Relaxed structures: Cmc21 Si2N2O(110) on P42/mnm MgSb2O6(101)

2 cells of Si2N2O(110) on 1 of MgSb2O6(101), with [001] along [010]; the film is strained by −0.8% and −4.1% in the plane and +0.9% along its normal. The learned potential PET-MAD placed the film on the substrate, for up to three pairs of terminations. DFT then relaxed up to 6 Å on each side of the interface, with the rest of the substrate held and the rest of the film rigid, and the same atoms of each slab alone.

The interface (10 Mg, 32 N, 76 O, 20 Sb and 32 Si atoms), relaxed in r2SCAN+rVV10:
170
Lattice="4.6503 0 0 0 10.3565 0 0 0 53.76" pbc="T T F"
O 4.095 0.192 7.198
O 1.18 3.692 7.371
Mg 0.129 2.051 7.616
O 3.796 7.852 8.572
O 3.298 2.669 8.782
Sb 2.152 4.391 8.826
O 1.409 6.168 8.85
Sb 4.558 9.648 8.774
O 1.102 0.926 8.943
O 3.735 5.082 9.836
Sb 0.005 6.855 10.055
O 3.324 10.294 10.124
Sb 2.369 1.656 10.228
O 0.95 8.641 10.159
O 1.41 3.399 10.34
O 3.261 7.42 11.408
O 3.73 2.294 11.484
Mg 4.631 4.126 11.553
O 0.916 5.941 11.607
Mg 2.32 9.244 11.55
O 1.411 0.73 11.688
O 3.204 4.743 12.824
O 3.759 9.914 12.843
Sb 0 1.343 12.933
Sb 2.325 6.522 12.933
O 0.921 3.089 13.086
O 1.404 8.267 13.086
O 3.246 2.005 14.172
O 3.729 7.184 14.172
Sb 2.325 3.751 14.325
Sb 0 8.929 14.325
O 0.888 0.357 14.422
O 1.437 5.535 14.422
O 3.729 4.35 15.595
O 3.246 9.528 15.595
Mg 2.325 1.002 15.706
Mg 0 6.18 15.706
O 1.404 2.832 15.817
O 0.921 8.011 15.817
O 3.762 1.647 16.99
O 3.213 6.825 16.99
Sb 0 3.431 17.088
Sb 2.325 8.61 17.088
O 1.404 -0.001 17.241
O 0.921 5.177 17.241
O 3.246 4.093 18.327
O 3.729 9.271 18.327
Sb 0 0.661 18.48
Sb 2.325 5.839 18.48
O 0.888 2.445 18.578
O 1.437 7.623 18.578
O 3.246 1.26 19.75
O 3.729 6.438 19.75
Mg 2.325 3.09 19.861
Mg 0 8.268 19.861
O 1.404 4.92 19.972
O 0.921 10.098 19.972
O 3.762 3.735 21.145
O 3.213 8.914 21.145
Sb 2.325 0.341 21.243
Sb 0 5.519 21.243
O 1.404 2.087 21.396
O 0.921 7.265 21.396
O 3.736 0.986 22.481
O 3.232 6.199 22.452
Sb 4.649 2.729 22.621
O 0.857 4.533 22.749
Sb 2.315 7.941 22.651
O 1.438 9.723 22.746
O 3.228 3.324 23.848
Mg 2.322 5.175 23.93
O 3.736 8.542 23.931
Mg 0.026 0.012 24.083
O 0.914 1.856 24.143
O 1.379 7.053 24.139
O 3.73 5.871 25.174
O 3.147 0.503 25.281
Sb 2.417 2.319 25.381
Sb 4.606 7.674 25.454
O 1.641 4.184 25.612
O 0.91 9.357 25.751
O 3.945 2.989 26.421
Sb 0.008 4.734 26.415
O 0.893 6.531 26.763
O 3.123 8.139 26.773
O 1.602 1.565 26.97
Sb 2.318 10.094 27.021
O 4.056 10.345 27.786
O 3.699 5.146 28.017
Mg 2.377 6.68 28.047
N 1.617 10.011 29.083
Si 4.575 9.888 29.233
N 1.414 5.282 29.283
Si 4.489 4.809 29.455
O 4.125 8.352 29.672
O 4.171 3.257 29.779
N 3.912 0.599 30.4
Si 2.232 0.392 30.569
N 3.743 5.854 30.571
Si 2.078 5.615 30.795
Si 4.537 2.117 30.882
Si 4.455 7.352 30.951
N 1.562 1.909 31.1
N 1.455 7.147 31.271
O 1.834 9.739 31.79
O 1.802 4.486 31.926
Si 2.191 2.96 32.33
N 3.859 2.629 32.385
N 3.808 7.933 32.421
Si 2.145 8.259 32.368
N 1.523 2.743 33.908
N 1.489 7.996 33.92
Si 4.507 2.424 33.96
Si 4.486 7.617 33.965
O 4.176 0.923 34.463
O 4.176 6.101 34.463
N 3.826 3.513 35.111
N 3.826 8.691 35.111
Si 2.17 3.307 35.411
Si 2.17 8.485 35.411
Si 4.494 5.004 35.613
Si 4.494 10.182 35.613
N 1.499 4.797 35.916
N 1.499 9.975 35.916
O 1.851 2.21 36.561
O 1.851 7.388 36.561
N 3.828 0.346 37.112
Si 2.17 0.703 37.064
N 3.828 5.524 37.112
Si 2.17 5.881 37.064
N 1.502 0.475 38.624
N 1.502 5.654 38.624
Si 4.495 0.117 38.672
Si 4.495 5.295 38.672
O 4.176 3.789 39.174
O 4.176 8.967 39.174
N 3.826 1.201 39.823
N 3.826 6.379 39.823
Si 2.17 0.995 40.122
Si 2.17 6.173 40.122
Si 4.494 2.692 40.325
Si 4.494 7.87 40.325
N 1.499 2.484 40.627
N 1.499 7.663 40.627
O 1.851 5.076 41.272
O 1.851 10.254 41.272
N 3.83 3.22 41.818
Si 2.172 3.568 41.77
N 3.83 8.398 41.818
Si 2.172 8.746 41.77
N 1.507 3.316 43.33
N 1.507 8.494 43.33
Si 4.495 2.953 43.375
Si 4.495 8.131 43.375
O 4.187 1.422 43.812
O 4.187 6.6 43.812
N 3.835 4.035 44.541
N 3.835 9.213 44.541
Si 2.172 3.874 44.807
Si 2.172 9.052 44.807
Si 4.467 0.383 45.069
Si 4.467 5.561 45.069
N 1.496 0.19 45.264
N 1.496 5.369 45.264
O 1.757 2.805 45.995
O 1.757 7.983 45.995
Si 2.36 1.333 46.115
Si 2.36 6.511 46.115
N 3.868 0.97 46.52
N 3.868 6.149 46.52

The strained slab of Cmc21 Si2N2O(110) alone (32 N, 16 O and 32 Si atoms), relaxed in r2SCAN+rVV10:
80
Lattice="4.6503 0 0 0 10.3565 0 0 0 30.72" pbc="T T F"
N 1.588 5.082 6.705
N 1.587 10.26 6.704
Si 0.081 4.717 7.101
Si 0.081 9.896 7.101
O 4.126 3.247 7.223
O 4.126 8.425 7.223
N 3.87 0.69 7.944
N 3.87 5.868 7.944
Si 2.191 0.492 8.149
Si 2.191 5.67 8.15
Si 4.545 2.183 8.413
Si 4.545 7.361 8.413
N 1.556 2.021 8.678
N 1.556 7.199 8.678
O 1.928 4.634 9.411
O 1.928 9.812 9.411
Si 2.22 3.1 9.848
Si 2.22 8.278 9.848
N 3.883 2.73 9.893
N 3.884 7.909 9.893
N 1.557 2.833 11.407
N 1.557 8.011 11.407
Si 4.549 2.48 11.457
Si 4.55 7.658 11.457
O 4.227 0.973 11.955
O 4.227 6.151 11.955
N 3.877 3.562 12.603
N 3.877 8.741 12.603
Si 2.221 3.357 12.903
Si 2.221 8.535 12.903
Si 4.545 5.054 13.105
Si 4.545 10.232 13.105
N 1.55 4.846 13.408
N 1.55 10.024 13.408
O 1.903 2.26 14.053
O 1.903 7.438 14.053
N 3.879 0.396 14.604
Si 2.221 0.752 14.556
N 3.879 5.574 14.604
Si 2.221 5.931 14.556
N 1.554 0.525 16.116
N 1.554 5.703 16.116
Si 4.546 0.167 16.164
Si 4.546 5.345 16.164
O 4.227 3.839 16.666
O 4.227 9.017 16.666
N 3.877 1.25 17.315
N 3.877 6.428 17.315
Si 2.221 1.044 17.614
Si 2.221 6.223 17.614
Si 4.545 2.742 17.817
Si 4.545 7.92 17.817
N 1.55 2.534 18.119
N 1.55 7.712 18.119
O 1.903 5.126 18.764
O 1.903 10.304 18.764
N 3.882 3.27 19.31
Si 2.224 3.618 19.262
N 3.882 8.448 19.31
Si 2.224 8.796 19.262
N 1.558 3.365 20.822
N 1.558 8.544 20.822
Si 4.546 3.003 20.867
Si 4.546 8.181 20.867
O 4.239 1.472 21.304
O 4.239 6.65 21.304
N 3.886 4.085 22.033
N 3.886 9.263 22.033
Si 2.224 3.923 22.299
Si 2.224 9.102 22.299
Si 4.518 0.433 22.561
Si 4.518 5.611 22.561
N 1.548 0.24 22.756
N 1.548 5.418 22.756
O 1.808 2.855 23.487
O 1.808 8.033 23.487
Si 2.412 1.382 23.607
Si 2.412 6.56 23.607
N 3.92 1.02 24.011
N 3.92 6.198 24.011
